Relaxed structures from a DFT study of atomic Cl adsorbed on Rh(211) precovered with 7.5 O per nm²

They can include metastable forms and reference structures, such as a clean host or a free molecule. Learned potentials proposed many of the starting structures, and made any amorphous part.

A slab (ClO8Rh72), relaxed in rev-vdW-DF2 with the first 36 atoms held:
81
Lattice="10.4379 0 0 -2.0876 10.227 0 0 0 22.5" pbc="T T F"
Rh 9.394 0.852 6
Rh 7.307 2.557 6
Rh 5.219 4.261 6
Rh 3.131 5.966 6
Rh 1.044 7.67 6
Rh -1.044 9.375 6
Rh 3.479 0 6.778
Rh 1.392 1.704 6.778
Rh -0.696 3.409 6.778
Rh 7.654 5.114 6.778
Rh 5.567 6.818 6.778
Rh 3.479 8.523 6.778
Rh 5.915 0.852 7.556
Rh 3.827 2.557 7.556
Rh 1.74 4.261 7.556
Rh -0.348 5.966 7.556
Rh 8.002 7.67 7.556
Rh 5.915 9.375 7.556
Rh 0 0 8.334
Rh 8.35 1.704 8.334
Rh 6.263 3.409 8.334
Rh 4.175 5.114 8.334
Rh 2.088 6.818 8.334
Rh 0 8.523 8.334
Rh 2.436 0.852 9.112
Rh 0.348 2.557 9.112
Rh 8.698 4.261 9.112
Rh 6.611 5.966 9.112
Rh 4.523 7.67 9.112
Rh 2.436 9.375 9.112
Rh 6.959 0 9.89
Rh 4.871 1.704 9.89
Rh 2.783 3.409 9.89
Rh 0.696 5.114 9.89
Rh -1.392 6.818 9.89
Rh 6.959 8.523 9.89
Rh 7.297 2.552 10.617
Rh 5.224 4.274 10.604
Rh 3.114 5.957 10.628
Rh 9.368 0.845 10.673
Rh 1.035 7.656 10.706
Rh -1.057 9.379 10.686
Rh 9.734 3.393 11.383
Rh 7.661 5.11 11.416
Rh 5.564 6.824 11.412
Rh 3.459 8.503 11.415
Rh 1.393 10.22 11.419
Rh 1.368 1.669 11.481
Rh 5.89 0.85 12.174
Rh 3.831 2.568 12.197
Rh 1.74 4.251 12.186
Rh -0.361 5.974 12.197
Rh 8.036 7.664 12.174
Rh 5.92 9.345 12.152
Rh 6.247 3.456 12.88
Rh 4.235 5.119 12.887
Rh 8.245 1.745 13.008
Rh 10.346 0.058 13.114
Rh 2.115 6.727 13.085
Rh -0.017 8.502 13.086
Rh 0.339 2.58 13.745
Rh 8.668 4.224 13.729
Rh 6.591 5.917 13.719
Rh 4.531 7.637 13.726
Rh 2.405 0.889 13.799
Rh 2.486 9.359 13.87
Rh 8.988 6.768 14.52
Rh 5.133 1.93 14.619
Rh 2.976 3.689 14.611
Rh 7.01 8.386 14.624
Rh 4.986 10.117 14.602
Rh 0.628 5.026 14.663
O 0.673 9.385 14.7
O 7.088 1.845 14.769
O 2.501 5.606 14.77
O 9.257 0.025 14.861
O -0.612 3.571 15.192
O 3.802 8.685 15.245
O 3.311 1.909 15.283
O 7.181 6.631 15.452
Cl -0.014 6.607 16.369

A slab (ClO8Rh72), relaxed in rev-vdW-DF2 with the first 36 atoms held:
81
Lattice="10.4379 0 0 -2.0876 10.227 0 0 0 22.5" pbc="T T F"
Rh 9.394 0.852 6
Rh 7.307 2.557 6
Rh 5.219 4.261 6
Rh 3.131 5.966 6
Rh 1.044 7.67 6
Rh -1.044 9.375 6
Rh 3.479 0 6.778
Rh 1.392 1.704 6.778
Rh -0.696 3.409 6.778
Rh 7.654 5.114 6.778
Rh 5.567 6.818 6.778
Rh 3.479 8.523 6.778
Rh 5.915 0.852 7.556
Rh 3.827 2.557 7.556
Rh 1.74 4.261 7.556
Rh -0.348 5.966 7.556
Rh 8.002 7.67 7.556
Rh 5.915 9.375 7.556
Rh 0 0 8.334
Rh 8.35 1.704 8.334
Rh 6.263 3.409 8.334
Rh 4.175 5.114 8.334
Rh 2.088 6.818 8.334
Rh 0 8.523 8.334
Rh 2.436 0.852 9.112
Rh 0.348 2.557 9.112
Rh 8.698 4.261 9.112
Rh 6.611 5.966 9.112
Rh 4.523 7.67 9.112
Rh 2.436 9.375 9.112
Rh 6.959 0 9.89
Rh 4.871 1.704 9.89
Rh 2.783 3.409 9.89
Rh 0.696 5.114 9.89
Rh -1.392 6.818 9.89
Rh 6.959 8.523 9.89
Rh 9.38 0.842 10.615
Rh 1.037 7.654 10.615
Rh -1.045 9.373 10.603
Rh 7.296 2.533 10.681
Rh 5.211 4.252 10.715
Rh 3.11 5.951 10.681
Rh 1.374 1.708 11.412
Rh 9.724 3.399 11.397
Rh 3.473 8.502 11.397
Rh 1.398 10.21 11.412
Rh 7.64 5.07 11.457
Rh 5.527 6.795 11.457
Rh 5.89 0.855 12.162
Rh 3.826 2.555 12.162
Rh 1.747 4.238 12.162
Rh -0.372 5.98 12.165
Rh 8.002 7.67 12.207
Rh 5.934 9.354 12.166
Rh -0.013 8.556 12.871
Rh -2.052 10.22 12.871
Rh 8.418 1.632 13.019
Rh 2.003 6.87 13.019
Rh 6.339 3.373 13.144
Rh 4.125 5.181 13.143
Rh 2.378 0.781 13.71
Rh 0.35 2.529 13.734
Rh 6.587 5.936 13.72
Rh 2.408 9.371 13.734
Rh 8.768 4.338 13.786
Rh 4.584 7.753 13.787
Rh 6.862 0.077 14.6
Rh 4.741 1.684 14.633
Rh 2.789 3.279 14.633
Rh 0.79 5.035 14.6
Rh -1.079 7.067 14.704
Rh 7.139 8.88 14.704
O 8.732 0.569 14.795
O 0.898 6.966 14.795
O 6.519 2.26 14.854
O 2.998 5.137 14.853
O 7.411 6.947 15.132
O -0.453 3.613 15.192
O 3.63 8.802 15.192
O 2.956 1.492 15.443
Cl -1.355 8.994 16.14

A slab (ClO8Rh72), relaxed in rev-vdW-DF2 with the first 36 atoms held:
81
Lattice="10.4379 0 0 -2.0876 10.227 0 0 0 22.5" pbc="T T F"
Rh 9.394 0.852 6
Rh 7.307 2.557 6
Rh 5.219 4.261 6
Rh 3.131 5.966 6
Rh 1.044 7.67 6
Rh -1.044 9.375 6
Rh 3.479 0 6.778
Rh 1.392 1.704 6.778
Rh -0.696 3.409 6.778
Rh 7.654 5.114 6.778
Rh 5.567 6.818 6.778
Rh 3.479 8.523 6.778
Rh 5.915 0.852 7.556
Rh 3.827 2.557 7.556
Rh 1.74 4.261 7.556
Rh -0.348 5.966 7.556
Rh 8.002 7.67 7.556
Rh 5.915 9.375 7.556
Rh 0 0 8.334
Rh 8.35 1.704 8.334
Rh 6.263 3.409 8.334
Rh 4.175 5.114 8.334
Rh 2.088 6.818 8.334
Rh 0 8.523 8.334
Rh 2.436 0.852 9.112
Rh 0.348 2.557 9.112
Rh 8.698 4.261 9.112
Rh 6.611 5.966 9.112
Rh 4.523 7.67 9.112
Rh 2.436 9.375 9.112
Rh 6.959 0 9.89
Rh 4.871 1.704 9.89
Rh 2.783 3.409 9.89
Rh 0.696 5.114 9.89
Rh -1.392 6.818 9.89
Rh 6.959 8.523 9.89
Rh 1.062 7.68 10.613
Rh -1.052 9.364 10.619
Rh 9.381 0.835 10.701
Rh 7.31 2.546 10.692
Rh 5.222 4.233 10.658
Rh 3.134 5.94 10.676
Rh 3.46 0.001 11.42
Rh 1.372 1.7 11.385
Rh 7.639 5.11 11.438
Rh 5.554 6.805 11.39
Rh 3.473 8.508 11.425
Rh 9.71 3.389 11.475
Rh 5.898 0.843 12.165
Rh 3.812 2.551 12.171
Rh 1.712 4.291 12.192
Rh -0.322 5.985 12.162
Rh 8.013 7.655 12.156
Rh 5.878 9.373 12.173
Rh 0.041 8.509 12.895
Rh 4.189 5.058 13.028
Rh 2.093 6.824 12.989
Rh -2.034 10.147 13.005
Rh 6.273 3.42 13.059
Rh 8.422 1.602 13.22
Rh 2.397 0.85 13.733
Rh 0.382 2.575 13.746
Rh 4.441 7.621 13.748
Rh 2.36 9.345 13.706
Rh 8.754 4.45 13.837
Rh 6.606 6.088 13.754
O 7.624 2.97 14.448
Rh 0.702 5.265 14.526
Rh 4.822 1.752 14.604
Rh 2.761 3.391 14.605
Rh -1.324 7.116 14.631
Rh 6.813 8.61 14.624
O 4.76 3.739 14.685
Rh 4.665 10.216 14.665
O -1.689 9.035 14.755
O 8.567 0.393 14.973
O 1.54 1.918 15.194
O 5.674 7.096 15.206
O 2.867 10.186 15.418
O -1.026 5.405 15.482
Cl 2.25 5.031 16.28

A slab (O8Rh72), relaxed in rev-vdW-DF2 with the first 36 atoms held:
80
Lattice="10.4379 0 0 -2.0876 10.227 0 0 0 22.5" pbc="T T F"
Rh 9.394 0.852 6
Rh 7.307 2.557 6
Rh 5.219 4.261 6
Rh 3.131 5.966 6
Rh 1.044 7.67 6
Rh -1.044 9.375 6
Rh 3.479 0 6.778
Rh 1.392 1.704 6.778
Rh -0.696 3.409 6.778
Rh 7.654 5.114 6.778
Rh 5.567 6.818 6.778
Rh 3.479 8.523 6.778
Rh 5.915 0.852 7.556
Rh 3.827 2.557 7.556
Rh 1.74 4.261 7.556
Rh -0.348 5.966 7.556
Rh 8.002 7.67 7.556
Rh 5.915 9.375 7.556
Rh 0 0 8.334
Rh 8.35 1.704 8.334
Rh 6.263 3.409 8.334
Rh 4.175 5.114 8.334
Rh 2.088 6.818 8.334
Rh 0 8.523 8.334
Rh 2.436 0.852 9.112
Rh 0.348 2.557 9.112
Rh 8.698 4.261 9.112
Rh 6.611 5.966 9.112
Rh 4.523 7.67 9.112
Rh 2.436 9.375 9.112
Rh 6.959 0 9.89
Rh 4.871 1.704 9.89
Rh 2.783 3.409 9.89
Rh 0.696 5.114 9.89
Rh -1.392 6.818 9.89
Rh 6.959 8.523 9.89
Rh 7.296 2.55 10.617
Rh 5.222 4.273 10.603
Rh 3.114 5.961 10.631
Rh 9.368 0.844 10.674
Rh 1.035 7.658 10.705
Rh -1.054 9.382 10.685
Rh 9.732 3.389 11.383
Rh 7.654 5.106 11.412
Rh 5.561 6.823 11.415
Rh 3.459 8.506 11.416
Rh 1.393 10.22 11.418
Rh 1.372 1.671 11.482
Rh 5.886 0.849 12.174
Rh 3.823 2.568 12.202
Rh 1.754 4.249 12.168
Rh -0.365 5.974 12.183
Rh 8.025 7.678 12.156
Rh 5.919 9.342 12.155
Rh 6.236 3.45 12.874
Rh 4.236 5.124 12.902
Rh 8.238 1.738 13.01
Rh 10.348 0.066 13.122
Rh 2.114 6.737 13.09
Rh -0.021 8.505 13.094
Rh 8.659 4.221 13.714
Rh 6.588 5.916 13.726
Rh 4.536 7.633 13.734
Rh 2.403 0.884 13.811
Rh 0.326 2.571 13.751
Rh 2.478 9.357 13.87
Rh 9.017 6.727 14.473
Rh 5.123 1.934 14.616
Rh 2.943 3.716 14.622
Rh 0.575 5.065 14.562
Rh 7.034 8.384 14.635
Rh 4.98 10.116 14.602
O 0.664 9.374 14.721
O 7.081 1.843 14.767
O 2.399 5.632 14.821
O 9.258 0.022 14.869
O -0.604 3.621 15.2
O 3.799 8.682 15.245
O 3.303 1.933 15.281
O 7.29 6.636 15.455
